Relaxed surfaces of Na2SrGe (Fm-3m)

Miller indices refer to the conventional cell with roughly a = 7.5 Å. A slab's termination, or an adsorbate's site, needn't be the most stable one. Unless it was free, the lattice is the bulk crystal's, which may come from another functional.

A (100) slab (8 Ge, 16 Na and 8 Sr atoms), relaxed in r2SCAN with the first 12 atoms held:
32
Lattice="5.2481 0 0 0 10.4962 0 0 0 30.2439" pbc="T T F"
Sr 0 0 13.266
Ge 2.624 2.624 13.266
Sr 0 5.248 13.266
Ge 2.624 7.872 13.266
Na 2.624 0 15.122
Na 0 2.624 15.122
Na 2.624 5.248 15.122
Na 0 7.872 15.122
Ge 0 0 16.977
Sr 2.624 2.624 16.977
Ge 0 5.248 16.977
Sr 2.624 7.872 16.977
Na 0 7.959 7.554
Na 2.624 0.407 7.916
Sr 2.624 4.587 7.943
Ge 0 5.59 9.444
Ge 0 10.195 9.535
Sr 2.624 8.057 9.944
Na 0 2.646 10.369
Na 2.624 0.799 11.002
Na 2.624 4.846 11.282
Na 0 7.849 11.527
Na 2.624 5.271 18.717
Na 0 8.274 18.962
Na 0 1.825 19.242
Na 2.624 10.474 19.875
Sr 0 5.064 20.3
Ge 2.624 2.925 20.709
Ge 2.624 7.53 20.8
Na 0 2.217 22.328
Sr 0 8.534 22.301
Na 2.624 5.161 22.69

A (100) slab (4 Ge, 8 Na and 4 Sr atoms), relaxed in r2SCAN with the first 8 atoms held:
16
Lattice="5.2481 0 0 0 5.2481 0 0 0 28.3884" pbc="T T F"
Na 2.624 0 11.411
Na 0 2.624 11.411
Ge 0 0 13.266
Sr 2.624 2.624 13.266
Na 2.624 0 15.122
Na 0 2.624 15.122
Sr 0 0 16.977
Ge 2.624 2.624 16.977
Na 2.624 0 7.298
Na 0 2.624 7.298
Sr 0 0 9.622
Ge 2.624 2.624 9.561
Na 2.624 0 18.988
Na 0 2.624 18.988
Ge 0 0 20.551
Sr 2.624 2.624 21.294

A (331) slab (14 Ge, 28 Na and 14 Sr atoms), relaxed in r2SCAN with the first 22 atoms held:
56
Lattice="10.4962 0 0 2.6241 11.438 0 0 0 27.319" pbc="T T F"
Na 2.624 10.234 11.531
Na 7.872 10.234 11.531
Ge 5.248 8.428 11.957
Ge 10.496 8.428 11.957
Na 2.624 6.622 12.382
Na 7.872 6.622 12.382
Sr 5.248 4.816 12.808
Sr 10.496 4.816 12.808
Na 2.624 3.01 13.234
Na 7.872 3.01 13.234
Ge 5.248 1.204 13.659
Ge 10.496 1.204 13.659
Na 5.248 10.836 14.085
Na 10.496 10.836 14.085
Sr 2.624 9.03 14.511
Sr 7.872 9.03 14.511
Na 5.248 7.224 14.937
Na 10.496 7.224 14.937
Ge 2.624 5.418 15.362
Ge 7.872 5.418 15.362
Na 5.248 3.612 15.788
Na 10.496 3.612 15.788
Na 5.368 10.608 6.919
Na 10.515 10.834 7.097
Na 9.143 2.464 7.936
Na 2.026 2.32 8.072
Sr 5.509 3.185 8.271
Ge 2.65 11.223 8.544
Ge 7.925 11.393 8.574
Sr 8.52 8.213 9.311
Na 10.584 5.16 9.371
Sr 2.403 8.024 9.358
Na 5.477 6.262 9.874
Ge 2.92 4.424 10.146
Sr 5.266 11.051 10.221
Ge 7.85 4.149 10.273
Sr 7.87 0.484 10.541
Na 10.843 2.185 10.798
Na 4.755 2.07 11.028
Na 0.493 0.338 16.291
Na 4.902 0.223 16.521
Sr 7.874 1.924 16.778
Ge 10.518 9.697 17.046
Sr 2.606 2.795 17.098
Ge 4.952 9.422 17.173
Na 2.395 7.584 17.445
Na 7.784 8.686 17.948
Sr 9.849 5.633 18.008
Sr 5.469 5.822 17.961
Ge 10.443 2.453 18.745
Ge 5.222 2.623 18.775
Sr 12.86 10.661 19.048
Na 3.222 0.088 19.247
Na 9.225 11.382 19.383
Na 7.854 3.012 20.222
Na 2.504 3.238 20.4

A (111) slab (8 Ge, 16 Na and 8 Sr atoms), relaxed in r2SCAN with the first 18 atoms held:
32
Lattice="5.2481 0 0 0 9.09 0 0 0 32.5403" pbc="T T F"
Sr 2.624 1.515 11.985
Sr 0 6.06 11.985
Na 0 0 13.056
Na 2.624 4.545 13.056
Ge 0 3.03 14.128
Ge 2.624 7.575 14.128
Na 2.624 1.515 15.199
Na 0 6.06 15.199
Sr 0 0 16.27
Sr 2.624 4.545 16.27
Na 0 3.03 17.341
Na 2.624 7.575 17.341
Ge 2.624 1.515 18.413
Ge 0 6.06 18.413
Na 0 0 19.484
Na 2.624 4.545 19.484
Sr 0 3.03 20.555
Sr 2.624 7.575 20.555
Sr 0 3.265 8.374
Na 0 6.986 8.413
Na 2.624 0.835 8.581
Ge 2.624 4.426 9.937
Ge 0 0.312 10.036
Na 2.624 7.499 10.43
Na 0 3.035 11.29
Na 2.624 1.51 21.25
Na 0 6.136 22.11
Ge 2.624 4.233 22.504
Ge 0 0.119 22.603
Na 0 3.71 23.959
Na 2.624 6.649 24.127
Sr 2.624 1.28 24.166

A (311) slab (14 Ge, 28 Na and 14 Sr atoms), relaxed in r2SCAN with the first 26 atoms held:
56
Lattice="9.09 0 0 3.03 10.0494 0 0 0 31.0646" pbc="T T F"
Ge 1.515 2.284 12.176
Ge 3.03 7.309 12.176
Na 7.575 3.198 12.735
Na 9.09 8.222 12.735
Sr 4.545 4.111 13.295
Sr 6.06 9.136 13.295
Na 0 0 13.854
Na 1.515 5.025 13.854
Ge 6.06 0.914 14.413
Ge 7.575 5.938 14.413
Na 3.03 1.827 14.973
Na 4.545 6.852 14.973
Sr 9.09 2.741 15.532
Sr 10.605 7.765 15.532
Na 6.06 3.654 16.092
Na 7.575 8.679 16.092
Ge 3.03 4.568 16.651
Ge 4.545 9.593 16.651
Na 7.575 0.457 17.211
Na 9.09 5.481 17.211
Sr 4.545 1.37 17.77
Sr 6.06 6.395 17.77
Na 1.515 2.284 18.33
Na 3.03 7.309 18.33
Ge 7.575 3.198 18.889
Ge 9.09 8.222 18.889
Sr 6.171 9.948 7.345
Na 6.84 1.844 7.624
Na 9.813 8.311 7.679
Ge 3.198 9.859 7.953
Na 7.241 5.766 8.182
Na 9.395 2.565 9.163
Sr 4.084 7.136 9.217
Na 3.509 3.554 9.771
Ge 7.563 8.437 9.837
Ge 6.463 3.634 10.025
Na 1.91 0.052 10.41
Sr 7.664 0.018 10.66
Sr 9.468 5.557 10.959
Na 4.738 1.298 11.283
Na 6.239 6.28 11.549
Na 5.881 9.251 19.515
Na 4.352 4.184 19.781
Sr 11.742 9.974 20.106
Sr 10.516 5.464 20.405
Na 7.18 5.429 20.654
Ge 2.627 1.847 21.039
Ge 4.557 7.094 21.227
Na 5.581 1.927 21.294
Sr 8.036 8.395 21.848
Na 8.785 2.916 21.901
Na 4.879 9.765 22.882
Ge 8.922 5.672 23.111
Na 2.25 3.637 23.44
Na 2.307 7.22 23.386
Sr 5.949 5.583 23.72
